Relaxed structures from a DFT study of CH2CHCC adsorbed on Si-terminated PtSi(011) (axes b < a < c)

They can include metastable forms and reference structures, such as a clean host or a free molecule. Learned potentials proposed many of the starting structures, and made any amorphous part.

A slab (C4H3Pt48Si48), relaxed in rev-vdW-DF2 with the first 48 atoms held:
103
Lattice="13.2958 0 0 -5.9615 11.8844 0 0 0 25" pbc="T T F"
Si 6.135 1.099 6
Si 12.101 1.52 6
Si 1.321 4.07 6
Si 7.286 4.491 6
Si -3.494 7.041 6
Si 2.472 7.462 6
Si 4.988 10.012 6
Si -2.342 10.433 6
Pt 3.877 0.831 6.859
Pt 8.06 2.352 6.859
Pt -0.938 3.802 6.859
Pt 3.245 5.323 6.859
Pt 7.544 6.773 6.859
Pt -1.569 8.294 6.859
Pt 2.729 9.744 6.859
Pt 6.912 11.265 6.859
Pt 10.164 0.376 7.21
Pt 1.167 1.826 7.21
Pt 5.35 3.347 7.21
Pt 9.648 4.797 7.21
Pt 0.535 6.318 7.21
Pt 4.834 7.768 7.21
Pt -4.279 9.289 7.21
Pt 0.019 10.739 7.21
Si 7.906 0.108 8.069
Si 10.422 2.658 8.069
Si 3.091 3.079 8.069
Si 5.607 5.629 8.069
Si -1.723 6.051 8.069
Si 0.793 8.601 8.069
Si 6.758 9.022 8.069
Si -4.021 11.572 8.069
Si 4.608 0.151 9.099
Si 7.124 2.701 9.099
Si -0.206 3.122 9.099
Si 2.31 5.672 9.099
Si 8.275 6.093 9.099
Si -2.505 8.643 9.099
Si 3.461 9.065 9.099
Si 5.977 11.615 9.099
Pt 0.567 0.984 9.958
Pt 4.866 2.433 9.958
Pt 9.049 3.955 9.958
Pt 0.051 5.405 9.958
Pt 4.234 6.926 9.958
Pt 8.533 8.376 9.958
Pt -0.58 9.897 9.958
Pt 3.719 11.347 9.958
Pt 6.946 0.478 10.258
Pt 11.176 1.967 10.271
Pt 2.138 3.444 10.266
Pt 6.359 4.938 10.266
Pt -2.679 6.415 10.263
Pt 1.545 7.897 10.255
Pt 5.806 9.384 10.26
Pt -3.268 10.882 10.262
Si 2.844 1.3 11.122
Si 8.936 1.656 11.111
Si -1.972 4.274 11.123
Si 4.127 4.61 11.12
Si 6.509 7.242 11.117
Si -0.689 7.578 11.099
Si 1.715 10.205 11.076
Si 7.798 10.551 11.122
Si -0.433 1.223 12.287
Si 5.538 1.637 12.277
Si 8.048 4.205 12.289
Si 0.705 4.614 12.293
Si 3.22 7.166 12.286
Si 9.185 7.593 12.285
Si -1.59 10.132 12.303
Si 4.395 10.556 12.286
Pt 1.548 2.43 13.041
Pt 5.716 3.946 13.045
Pt 10.023 5.412 13.043
Pt 5.205 8.367 13.039
Pt 0.403 11.317 13.002
Pt 10.527 0.975 13.069
Pt 0.892 6.914 13.078
Pt -3.907 9.896 13.059
Pt 3.585 0.427 13.205
Pt 7.838 1.925 13.208
Pt -1.245 3.385 13.195
Pt 3.013 4.881 13.199
Pt 7.233 6.368 13.198
Pt -1.793 7.833 13.175
Pt 2.436 9.348 13.163
Pt 6.691 10.816 13.204
Si 0.163 9.066 14.122
Si 2.67 11.674 14.088
Si 1.299 0.178 14.162
Si 3.815 2.723 14.161
Si 9.774 3.164 14.163
Si -1.008 5.675 14.173
Si 4.955 6.113 14.16
Si 7.469 8.657 14.171
C 2.601 10.975 15.723
C -0.24 9.277 16.034
H -0.84 10.207 15.975
H -0.903 8.46 16.351
C 1.905 10.263 16.492
C 0.933 9.434 16.927
H 1.033 8.819 17.822

A slab (C4H3Pt48Si48), relaxed in rev-vdW-DF2 with the first 48 atoms held:
103
Lattice="13.2958 0 0 -5.9615 11.8844 0 0 0 25" pbc="T T F"
Si 6.135 1.099 6
Si 12.101 1.52 6
Si 1.321 4.07 6
Si 7.286 4.491 6
Si -3.494 7.041 6
Si 2.472 7.462 6
Si 4.988 10.012 6
Si -2.342 10.433 6
Pt 3.877 0.831 6.859
Pt 8.06 2.352 6.859
Pt -0.938 3.802 6.859
Pt 3.245 5.323 6.859
Pt 7.544 6.773 6.859
Pt -1.569 8.294 6.859
Pt 2.729 9.744 6.859
Pt 6.912 11.265 6.859
Pt 10.164 0.376 7.21
Pt 1.167 1.826 7.21
Pt 5.35 3.347 7.21
Pt 9.648 4.797 7.21
Pt 0.535 6.318 7.21
Pt 4.834 7.768 7.21
Pt -4.279 9.289 7.21
Pt 0.019 10.739 7.21
Si 7.906 0.108 8.069
Si 10.422 2.658 8.069
Si 3.091 3.079 8.069
Si 5.607 5.629 8.069
Si -1.723 6.051 8.069
Si 0.793 8.601 8.069
Si 6.758 9.022 8.069
Si -4.021 11.572 8.069
Si 4.608 0.151 9.099
Si 7.124 2.701 9.099
Si -0.206 3.122 9.099
Si 2.31 5.672 9.099
Si 8.275 6.093 9.099
Si -2.505 8.643 9.099
Si 3.461 9.065 9.099
Si 5.977 11.615 9.099
Pt 0.567 0.984 9.958
Pt 4.866 2.433 9.958
Pt 9.049 3.955 9.958
Pt 0.051 5.405 9.958
Pt 4.234 6.926 9.958
Pt 8.533 8.376 9.958
Pt -0.58 9.897 9.958
Pt 3.719 11.347 9.958
Pt 6.994 0.496 10.22
Pt 11.17 1.969 10.229
Pt -3.297 10.852 10.233
Pt 2.131 3.461 10.301
Pt 6.344 4.943 10.272
Pt -2.675 6.407 10.269
Pt 1.55 7.894 10.277
Pt 5.792 9.389 10.253
Si 2.832 1.293 11.064
Si -1.954 4.258 11.119
Si 6.498 7.255 11.122
Si -0.679 7.559 11.131
Si 1.825 10.178 11.095
Si 7.768 10.548 11.112
Si 8.969 1.622 11.171
Si 4.108 4.638 11.156
Si 5.527 1.652 12.216
Si -1.709 10.054 12.239
Si -0.359 1.241 12.297
Si 8.031 4.115 12.292
Si 0.773 4.642 12.312
Si 3.183 7.196 12.34
Si 9.172 7.534 12.281
Si 4.303 10.618 12.468
Pt 0.274 11.27 12.655
Pt 10.652 1.034 12.971
Pt 10.008 5.339 13.031
Pt 5.184 8.389 13.037
Pt -3.972 9.841 13.036
Pt 3.507 0.394 13.099
Pt 5.711 3.917 13.052
Pt 0.879 6.947 13.141
Pt 1.573 2.434 13.179
Pt -1.157 3.448 13.212
Pt 7.224 6.321 13.18
Pt -1.825 7.806 13.216
Pt 6.68 10.805 13.199
Pt 7.871 1.798 13.27
Pt 3.055 4.896 13.3
Pt 2.385 9.409 13.317
Si 3.886 2.646 14.14
Si 9.817 3.048 14.067
Si 0.086 9.184 14.115
Si 1.264 0.152 14.16
Si -0.996 5.695 14.182
Si 4.976 6.137 14.155
Si 7.436 8.622 14.173
Si 1.747 11.564 14.519
C 4.663 1.559 15.405
C 5.379 0.602 15.749
C -0.271 9.964 15.846
H -1.364 9.985 15.984
C 0.329 11.394 15.983
H 0.152 9.304 16.618
H 0.842 11.512 16.951

A slab (C4H3Pt48Si48), relaxed in rev-vdW-DF2 with the first 48 atoms held:
103
Lattice="13.2958 0 0 -5.9615 11.8844 0 0 0 25" pbc="T T F"
Si 6.135 1.099 6
Si 12.101 1.52 6
Si 1.321 4.07 6
Si 7.286 4.491 6
Si -3.494 7.041 6
Si 2.472 7.462 6
Si 4.988 10.012 6
Si -2.342 10.433 6
Pt 3.877 0.831 6.859
Pt 8.06 2.352 6.859
Pt -0.938 3.802 6.859
Pt 3.245 5.323 6.859
Pt 7.544 6.773 6.859
Pt -1.569 8.294 6.859
Pt 2.729 9.744 6.859
Pt 6.912 11.265 6.859
Pt 10.164 0.376 7.21
Pt 1.167 1.826 7.21
Pt 5.35 3.347 7.21
Pt 9.648 4.797 7.21
Pt 0.535 6.318 7.21
Pt 4.834 7.768 7.21
Pt -4.279 9.289 7.21
Pt 0.019 10.739 7.21
Si 7.906 0.108 8.069
Si 10.422 2.658 8.069
Si 3.091 3.079 8.069
Si 5.607 5.629 8.069
Si -1.723 6.051 8.069
Si 0.793 8.601 8.069
Si 6.758 9.022 8.069
Si -4.021 11.572 8.069
Si 4.608 0.151 9.099
Si 7.124 2.701 9.099
Si -0.206 3.122 9.099
Si 2.31 5.672 9.099
Si 8.275 6.093 9.099
Si -2.505 8.643 9.099
Si 3.461 9.065 9.099
Si 5.977 11.615 9.099
Pt 0.567 0.984 9.958
Pt 4.866 2.433 9.958
Pt 9.049 3.955 9.958
Pt 0.051 5.405 9.958
Pt 4.234 6.926 9.958
Pt 8.533 8.376 9.958
Pt -0.58 9.897 9.958
Pt 3.719 11.347 9.958
Pt -2.684 6.404 10.242
Pt -3.269 10.895 10.217
Pt 6.958 0.465 10.27
Pt 11.174 1.964 10.251
Pt 2.137 3.449 10.26
Pt 6.359 4.939 10.265
Pt 1.548 7.911 10.286
Pt 5.797 9.385 10.288
Si 2.853 1.304 11.111
Si 8.949 1.634 11.121
Si -1.958 4.265 11.108
Si 4.127 4.616 11.122
Si 6.501 7.242 11.122
Si -0.695 7.568 11.124
Si 1.717 10.207 11.139
Si 7.781 10.573 11.107
Si -0.412 1.212 12.295
Si 5.553 1.645 12.281
Si 8.048 4.185 12.285
Si 0.746 4.636 12.279
Si 3.25 7.193 12.312
Si 9.225 7.575 12.275
Si -1.543 10.118 12.283
Si 4.412 10.539 12.297
Pt -3.882 9.951 12.886
Pt 10.557 0.971 13.034
Pt 1.57 2.436 13.034
Pt 5.734 3.956 13.033
Pt 10.04 5.365 12.996
Pt 0.936 6.934 13.14
Pt 0.412 11.325 13.062
Pt 3.612 0.437 13.188
Pt 7.842 1.887 13.202
Pt -1.212 3.377 13.18
Pt 3.038 4.889 13.211
Pt 7.253 6.377 13.195
Pt -1.773 7.796 13.237
Pt 5.227 8.359 13.161
Pt 6.71 10.817 13.24
Pt 2.461 9.372 13.261
Si 1.335 0.161 14.117
Si 9.793 3.131 14.14
Si -0.923 5.626 14.137
Si 7.549 8.689 14.134
Si 3.829 2.728 14.166
Si 4.981 6.102 14.167
Si 0.151 9.102 14.168
Si 2.706 11.644 14.173
C 8.673 8.556 15.55
C -2.006 8.173 15.597
C -3.379 8.436 15.653
C -0.898 9.214 15.791
H -1.309 10.234 15.826
H -1.751 7.202 16.047
H -0.315 9.041 16.708

A slab (C4H3Pt48Si48), relaxed in rev-vdW-DF2 with the first 48 atoms held:
103
Lattice="13.2958 0 0 -5.9615 11.8844 0 0 0 25" pbc="T T F"
Si 6.135 1.099 6
Si 12.101 1.52 6
Si 1.321 4.07 6
Si 7.286 4.491 6
Si -3.494 7.041 6
Si 2.472 7.462 6
Si 4.988 10.012 6
Si -2.342 10.433 6
Pt 3.877 0.831 6.859
Pt 8.06 2.352 6.859
Pt -0.938 3.802 6.859
Pt 3.245 5.323 6.859
Pt 7.544 6.773 6.859
Pt -1.569 8.294 6.859
Pt 2.729 9.744 6.859
Pt 6.912 11.265 6.859
Pt 10.164 0.376 7.21
Pt 1.167 1.826 7.21
Pt 5.35 3.347 7.21
Pt 9.648 4.797 7.21
Pt 0.535 6.318 7.21
Pt 4.834 7.768 7.21
Pt -4.279 9.289 7.21
Pt 0.019 10.739 7.21
Si 7.906 0.108 8.069
Si 10.422 2.658 8.069
Si 3.091 3.079 8.069
Si 5.607 5.629 8.069
Si -1.723 6.051 8.069
Si 0.793 8.601 8.069
Si 6.758 9.022 8.069
Si -4.021 11.572 8.069
Si 4.608 0.151 9.099
Si 7.124 2.701 9.099
Si -0.206 3.122 9.099
Si 2.31 5.672 9.099
Si 8.275 6.093 9.099
Si -2.505 8.643 9.099
Si 3.461 9.065 9.099
Si 5.977 11.615 9.099
Pt 0.567 0.984 9.958
Pt 4.866 2.433 9.958
Pt 9.049 3.955 9.958
Pt 0.051 5.405 9.958
Pt 4.234 6.926 9.958
Pt 8.533 8.376 9.958
Pt -0.58 9.897 9.958
Pt 3.719 11.347 9.958
Pt 6.949 0.473 10.262
Pt 11.174 1.967 10.26
Pt 2.136 3.442 10.26
Pt 6.362 4.941 10.265
Pt -2.684 6.413 10.269
Pt 1.557 7.904 10.269
Pt 5.805 9.385 10.266
Pt -3.27 10.883 10.258
Si 2.845 1.3 11.122
Si 8.942 1.641 11.12
Si -1.973 4.264 11.099
Si 4.129 4.608 11.12
Si 6.509 7.241 11.122
Si -0.689 7.596 11.065
Si 1.712 10.217 11.113
Si 7.798 10.551 11.117
Si -0.416 1.217 12.284
Si 5.535 1.645 12.289
Si 8.045 4.181 12.296
Si 0.734 4.615 12.295
Si 3.228 7.171 12.29
Si 9.179 7.579 12.274
Si -1.582 10.146 12.297
Si 4.396 10.567 12.285
Pt 10.556 0.985 13.031
Pt 5.723 3.956 13.042
Pt 0.889 6.939 13.04
Pt 5.208 8.37 13.04
Pt -3.904 9.89 13.044
Pt 0.403 11.326 13.041
Pt 1.55 2.432 13.055
Pt 10.018 5.378 13.073
Pt -1.808 7.849 13.122
Pt 3.58 0.429 13.206
Pt 7.833 1.88 13.202
Pt -1.236 3.402 13.191
Pt 3.026 4.881 13.203
Pt 7.247 6.368 13.205
Pt 2.457 9.358 13.203
Pt 6.694 10.809 13.198
Si 9.771 3.121 14.146
Si -1.023 5.686 14.08
Si 0.179 9.084 14.115
Si 1.299 0.161 14.166
Si 3.821 2.724 14.166
Si 4.964 6.12 14.168
Si 7.483 8.657 14.168
Si 2.691 11.631 14.176
C -0.624 6.051 15.774
H -1.289 9.62 15.929
C -0.206 9.374 15.994
H 0.317 10.288 16.313
C -0.308 7.012 16.52
C 0.005 8.25 16.95
H 0.419 8.448 17.941

A slab (C4H3Pt48Si48), relaxed in rev-vdW-DF2 with the first 48 atoms held:
103
Lattice="13.2958 0 0 -5.9615 11.8844 0 0 0 25" pbc="T T F"
Si 6.135 1.099 6
Si 12.101 1.52 6
Si 1.321 4.07 6
Si 7.286 4.491 6
Si -3.494 7.041 6
Si 2.472 7.462 6
Si 4.988 10.012 6
Si -2.342 10.433 6
Pt 3.877 0.831 6.859
Pt 8.06 2.352 6.859
Pt -0.938 3.802 6.859
Pt 3.245 5.323 6.859
Pt 7.544 6.773 6.859
Pt -1.569 8.294 6.859
Pt 2.729 9.744 6.859
Pt 6.912 11.265 6.859
Pt 10.164 0.376 7.21
Pt 1.167 1.826 7.21
Pt 5.35 3.347 7.21
Pt 9.648 4.797 7.21
Pt 0.535 6.318 7.21
Pt 4.834 7.768 7.21
Pt -4.279 9.289 7.21
Pt 0.019 10.739 7.21
Si 7.906 0.108 8.069
Si 10.422 2.658 8.069
Si 3.091 3.079 8.069
Si 5.607 5.629 8.069
Si -1.723 6.051 8.069
Si 0.793 8.601 8.069
Si 6.758 9.022 8.069
Si -4.021 11.572 8.069
Si 4.608 0.151 9.099
Si 7.124 2.701 9.099
Si -0.206 3.122 9.099
Si 2.31 5.672 9.099
Si 8.275 6.093 9.099
Si -2.505 8.643 9.099
Si 3.461 9.065 9.099
Si 5.977 11.615 9.099
Pt 0.567 0.984 9.958
Pt 4.866 2.433 9.958
Pt 9.049 3.955 9.958
Pt 0.051 5.405 9.958
Pt 4.234 6.926 9.958
Pt 8.533 8.376 9.958
Pt -0.58 9.897 9.958
Pt 3.719 11.347 9.958
Pt 1.536 7.9 10.247
Pt 6.942 0.498 10.281
Pt 11.168 1.969 10.281
Pt 2.147 3.448 10.268
Pt 6.359 4.932 10.285
Pt -2.678 6.417 10.261
Pt 5.812 9.373 10.288
Pt -3.266 10.88 10.25
Si 2.856 1.298 11.117
Si 8.935 1.657 11.143
Si -1.965 4.277 11.121
Si 4.135 4.596 11.146
Si 6.563 7.224 11.112
Si -0.69 7.583 11.121
Si 1.679 10.229 11.052
Si 7.805 10.557 11.129
Si 3.221 7.16 12.224
Si -0.417 1.24 12.294
Si 5.555 1.653 12.304
Si 8.037 4.192 12.29
Si 0.735 4.62 12.293
Si 9.202 7.585 12.3
Si -1.558 10.139 12.302
Si 4.385 10.599 12.257
Pt 5.207 8.436 12.946
Pt 1.578 2.465 13.032
Pt 10.025 5.399 13.038
Pt 0.91 6.909 13.038
Pt -3.89 9.907 13.027
Pt 10.538 0.968 13.092
Pt 5.714 3.927 13.108
Pt 2.383 9.335 13.08
Pt 0.4 11.348 13.109
Pt 3.596 0.434 13.199
Pt -1.231 3.39 13.198
Pt 7.236 6.372 13.231
Pt -1.788 7.836 13.203
Pt 6.721 10.853 13.217
Pt 7.862 1.914 13.262
Pt 3.074 4.934 13.268
Si 7.497 8.67 14.144
Si 2.672 11.587 14.139
Si 1.331 0.197 14.183
Si 3.81 2.708 14.181
Si 9.786 3.164 14.159
Si -0.997 5.683 14.175
Si 4.987 6.201 14.209
Si 0.141 9.078 14.164
C 4.611 7.815 15.027
C 4.308 8.856 15.715
C 2.963 10.984 15.986
C 4.157 10.111 16.156
H 2.017 10.464 16.208
H 8.996 0 16.615
H 5.055 10.588 16.569
